Relaxed structures from a DFT study of SiCl2OH adsorbed on Si-terminated tetragonal WSi2(112)

They can include metastable forms and reference structures, such as a clean host or a free molecule. Learned potentials proposed many of the starting structures, and made any amorphous part.

A slab (Cl2HOSi61W24), relaxed in rev-vdW-DF2 with the first 48 atoms held:
89
Lattice="12.8777 0 0 -3.2607 9.6582 0 0 0 25" pbc="T T F"
Si 3.079 3.092 6
Si 9.518 3.092 6
Si -0.154 6.311 6
Si 6.285 6.311 6
Si 3.051 9.531 6
Si 9.49 9.531 6
Si 5.51 2.3 6.67
Si 11.949 2.3 6.67
Si 2.276 5.519 6.67
Si 8.715 5.519 6.67
Si -0.957 8.739 6.67
Si 5.482 8.739 6.67
W 1.479 1.485 7.322
W 7.918 1.485 7.322
W 4.685 4.705 7.322
W 11.124 4.705 7.322
W 1.451 7.924 7.322
W 7.89 7.924 7.322
Si 3.887 0.671 7.973
Si 10.326 0.671 7.973
Si 0.654 3.89 7.973
Si 7.093 3.89 7.973
Si 3.86 7.109 7.973
Si 10.299 7.109 7.973
Si 3.085 3.098 8.643
Si 9.524 3.098 8.643
Si -0.148 6.317 8.643
Si 6.29 6.317 8.643
Si 3.057 9.537 8.643
Si 9.496 9.537 8.643
W 5.493 2.283 9.294
W 11.932 2.283 9.294
W 2.26 5.503 9.294
W 8.699 5.503 9.294
W -0.973 8.722 9.294
W 5.465 8.722 9.294
Si 1.462 1.468 9.946
Si 7.901 1.468 9.946
Si 4.668 4.688 9.946
Si 11.107 4.688 9.946
Si 1.435 7.907 9.946
Si 7.874 7.907 9.946
Si 3.893 0.676 10.616
Si 10.332 0.676 10.616
Si 0.66 3.896 10.616
Si 7.099 3.896 10.616
Si 3.866 7.115 10.616
Si 10.304 7.115 10.616
W 3.083 3.087 11.273
W 9.513 3.092 11.273
W -0.148 6.301 11.262
W 6.285 6.304 11.269
W 3.051 9.539 11.272
W 9.48 9.535 11.264
Si 5.516 2.3 11.937
Si 11.939 2.3 11.877
Si 2.275 5.514 11.878
Si 8.706 5.517 11.875
Si -0.963 8.73 11.868
Si 5.473 8.744 11.88
Si 1.45 1.451 12.756
Si 7.894 1.471 12.794
Si 4.679 4.662 12.78
Si 11.114 4.688 12.771
Si 1.429 7.885 12.773
Si 7.884 7.887 12.759
W 3.883 0.68 13.148
W 10.352 0.698 13.182
W 0.683 3.918 13.182
W 3.89 7.136 13.177
W 10.335 7.143 13.153
W 7.152 3.952 13.263
Si 3.081 3.053 13.88
Si 9.546 3.062 13.875
Si -0.153 6.278 13.882
Si 6.293 6.276 13.869
Si 3.072 9.473 13.872
Si 9.486 9.479 13.881
Si -0.749 2.224 14.381
Si 2.453 5.456 14.384
Si 5.729 8.613 14.389
Si -0.838 8.699 14.362
Si 5.503 2.017 14.537
Si 8.978 5.479 14.469
Si 6.751 3.494 15.741
O 8.84 5.508 16.131
H 9.376 6.181 16.584
Cl 8.078 2.455 16.972
Cl 5.634 4.737 16.983

A slab (Cl2HOSi61W24), relaxed in rev-vdW-DF2 with the first 48 atoms held:
89
Lattice="12.8777 0 0 -3.2607 9.6582 0 0 0 25" pbc="T T F"
Si 3.079 3.092 6
Si 9.518 3.092 6
Si -0.154 6.311 6
Si 6.285 6.311 6
Si 3.051 9.531 6
Si 9.49 9.531 6
Si 5.51 2.3 6.67
Si 11.949 2.3 6.67
Si 2.276 5.519 6.67
Si 8.715 5.519 6.67
Si -0.957 8.739 6.67
Si 5.482 8.739 6.67
W 1.479 1.485 7.322
W 7.918 1.485 7.322
W 4.685 4.705 7.322
W 11.124 4.705 7.322
W 1.451 7.924 7.322
W 7.89 7.924 7.322
Si 3.887 0.671 7.973
Si 10.326 0.671 7.973
Si 0.654 3.89 7.973
Si 7.093 3.89 7.973
Si 3.86 7.109 7.973
Si 10.299 7.109 7.973
Si 3.085 3.098 8.643
Si 9.524 3.098 8.643
Si -0.148 6.317 8.643
Si 6.29 6.317 8.643
Si 3.057 9.537 8.643
Si 9.496 9.537 8.643
W 5.493 2.283 9.294
W 11.932 2.283 9.294
W 2.26 5.503 9.294
W 8.699 5.503 9.294
W -0.973 8.722 9.294
W 5.465 8.722 9.294
Si 1.462 1.468 9.946
Si 7.901 1.468 9.946
Si 4.668 4.688 9.946
Si 11.107 4.688 9.946
Si 1.435 7.907 9.946
Si 7.874 7.907 9.946
Si 3.893 0.676 10.616
Si 10.332 0.676 10.616
Si 0.66 3.896 10.616
Si 7.099 3.896 10.616
Si 3.866 7.115 10.616
Si 10.304 7.115 10.616
W 3.072 3.084 11.274
W 9.523 3.07 11.275
W -0.158 6.305 11.274
W 6.282 6.317 11.28
W 3.049 9.527 11.278
W 9.473 9.531 11.3
Si 5.461 8.757 11.837
Si 5.507 2.295 11.884
Si 11.93 2.312 11.891
Si 2.267 5.518 11.872
Si 8.721 5.506 11.889
Si -0.962 8.728 11.889
Si 1.503 1.457 12.691
Si 4.665 4.66 12.743
Si 7.891 7.876 12.731
Si 7.894 1.44 12.797
Si 11.125 4.671 12.77
Si 1.435 7.885 12.753
W 3.918 0.706 13.184
W 0.706 3.939 13.175
W 7.123 3.917 13.169
W 3.878 7.139 13.174
W 10.332 7.137 13.186
W 10.353 0.708 13.319
Si 3.098 3.041 13.896
Si 9.517 3.092 13.856
Si 6.297 6.204 13.883
Si -0.144 6.255 13.897
Si 9.507 9.434 13.913
Si 3.048 9.478 13.901
Si 5.718 8.467 14.309
Si -0.446 2.12 14.37
Si 5.74 2.204 14.403
Si 2.53 5.407 14.368
Si 8.932 5.426 14.423
Si -0.675 8.602 14.399
Si 10.117 0.693 15.811
O 5.918 8.805 16.092
H 5.255 8.652 16.796
Cl 8.865 1.968 16.911
Cl 11.687 0.373 17.168

A slab (Cl2HOSi61W24), relaxed in rev-vdW-DF2 with the first 48 atoms held:
89
Lattice="12.8777 0 0 -3.2607 9.6582 0 0 0 25" pbc="T T F"
Si 3.079 3.092 6
Si 9.518 3.092 6
Si -0.154 6.311 6
Si 6.285 6.311 6
Si 3.051 9.531 6
Si 9.49 9.531 6
Si 5.51 2.3 6.67
Si 11.949 2.3 6.67
Si 2.276 5.519 6.67
Si 8.715 5.519 6.67
Si -0.957 8.739 6.67
Si 5.482 8.739 6.67
W 1.479 1.485 7.322
W 7.918 1.485 7.322
W 4.685 4.705 7.322
W 11.124 4.705 7.322
W 1.451 7.924 7.322
W 7.89 7.924 7.322
Si 3.887 0.671 7.973
Si 10.326 0.671 7.973
Si 0.654 3.89 7.973
Si 7.093 3.89 7.973
Si 3.86 7.109 7.973
Si 10.299 7.109 7.973
Si 3.085 3.098 8.643
Si 9.524 3.098 8.643
Si -0.148 6.317 8.643
Si 6.29 6.317 8.643
Si 3.057 9.537 8.643
Si 9.496 9.537 8.643
W 5.493 2.283 9.294
W 11.932 2.283 9.294
W 2.26 5.503 9.294
W 8.699 5.503 9.294
W -0.973 8.722 9.294
W 5.465 8.722 9.294
Si 1.462 1.468 9.946
Si 7.901 1.468 9.946
Si 4.668 4.688 9.946
Si 11.107 4.688 9.946
Si 1.435 7.907 9.946
Si 7.874 7.907 9.946
Si 3.893 0.676 10.616
Si 10.332 0.676 10.616
Si 0.66 3.896 10.616
Si 7.099 3.896 10.616
Si 3.866 7.115 10.616
Si 10.304 7.115 10.616
W 3.075 3.094 11.274
W 9.512 3.089 11.268
W -0.149 6.311 11.287
W 6.266 6.311 11.274
W 3.053 9.517 11.285
W 9.486 9.529 11.27
Si 2.29 5.508 11.836
Si 5.504 2.296 11.887
Si 11.943 2.293 11.872
Si 8.707 5.521 11.886
Si -0.964 8.738 11.882
Si 5.489 8.724 11.921
Si 7.9 1.492 12.711
Si 1.439 1.466 12.753
Si 4.647 4.687 12.783
Si 11.082 4.686 12.752
Si 1.413 7.923 12.752
Si 7.85 7.919 12.793
W 3.917 0.706 13.179
W 10.373 0.72 13.169
W 0.683 3.91 13.172
W 7.127 3.913 13.178
W 10.328 7.141 13.182
W 3.893 7.138 13.303
Si 3.02 3.093 13.889
Si 9.481 3.104 13.886
Si -0.234 6.324 13.897
Si 6.279 6.305 13.873
Si 9.447 9.538 13.89
Si 2.983 9.564 13.887
Si 2.059 5.709 14.325
Si 11.873 2.495 14.37
Si 5.38 2.565 14.402
Si 8.661 5.686 14.41
Si -1.046 8.957 14.396
Si 5.344 9.176 14.463
Si 3.815 7.106 15.812
O 2.486 5.833 16.08
H 1.869 5.803 16.839
Cl 2.93 8.575 17.037
Cl 5.271 6.279 17.062

A slab (Cl2HOSi61W24), relaxed in rev-vdW-DF2 with the first 48 atoms held:
89
Lattice="12.8777 0 0 -3.2607 9.6582 0 0 0 25" pbc="T T F"
Si 3.079 3.092 6
Si 9.518 3.092 6
Si -0.154 6.311 6
Si 6.285 6.311 6
Si 3.051 9.531 6
Si 9.49 9.531 6
Si 5.51 2.3 6.67
Si 11.949 2.3 6.67
Si 2.276 5.519 6.67
Si 8.715 5.519 6.67
Si -0.957 8.739 6.67
Si 5.482 8.739 6.67
W 1.479 1.485 7.322
W 7.918 1.485 7.322
W 4.685 4.705 7.322
W 11.124 4.705 7.322
W 1.451 7.924 7.322
W 7.89 7.924 7.322
Si 3.887 0.671 7.973
Si 10.326 0.671 7.973
Si 0.654 3.89 7.973
Si 7.093 3.89 7.973
Si 3.86 7.109 7.973
Si 10.299 7.109 7.973
Si 3.085 3.098 8.643
Si 9.524 3.098 8.643
Si -0.148 6.317 8.643
Si 6.29 6.317 8.643
Si 3.057 9.537 8.643
Si 9.496 9.537 8.643
W 5.493 2.283 9.294
W 11.932 2.283 9.294
W 2.26 5.503 9.294
W 8.699 5.503 9.294
W -0.973 8.722 9.294
W 5.465 8.722 9.294
Si 1.462 1.468 9.946
Si 7.901 1.468 9.946
Si 4.668 4.688 9.946
Si 11.107 4.688 9.946
Si 1.435 7.907 9.946
Si 7.874 7.907 9.946
Si 3.893 0.676 10.616
Si 10.332 0.676 10.616
Si 0.66 3.896 10.616
Si 7.099 3.896 10.616
Si 3.866 7.115 10.616
Si 10.304 7.115 10.616
W 3.078 3.092 11.27
W 9.515 3.089 11.271
W -0.15 6.308 11.267
W 6.284 6.312 11.273
W 3.049 9.528 11.27
W 9.485 9.537 11.264
Si 5.507 2.292 11.879
Si 11.945 2.296 11.875
Si 2.273 5.513 11.878
Si 8.714 5.515 11.873
Si -0.957 8.741 11.874
Si 5.482 8.733 11.878
Si 1.448 1.467 12.768
Si 7.886 1.467 12.771
Si 4.655 4.688 12.764
Si 11.087 4.694 12.787
Si 1.424 7.907 12.76
Si 7.873 7.908 12.773
W 3.918 0.7 13.186
W 10.358 0.697 13.181
W 0.681 3.92 13.179
W 7.119 3.91 13.171
W 3.895 7.137 13.18
W 10.327 7.142 13.156
Si 3.043 3.096 13.886
Si 9.478 3.109 13.887
Si -0.198 6.309 13.889
Si 6.264 6.296 13.883
Si 3.017 9.537 13.884
Si 9.462 9.527 13.885
Si 11.906 2.435 14.375
Si 5.452 2.475 14.384
Si 2.229 5.672 14.383
Si -0.995 8.844 14.367
Si 5.422 8.9 14.381
Si 8.65 5.697 14.459
H 6.931 3.963 16.681
Si 8.552 5.51 16.787
O 7.276 4.621 17.314
Cl 10.336 4.689 17.457
Cl 8.364 7.374 17.647
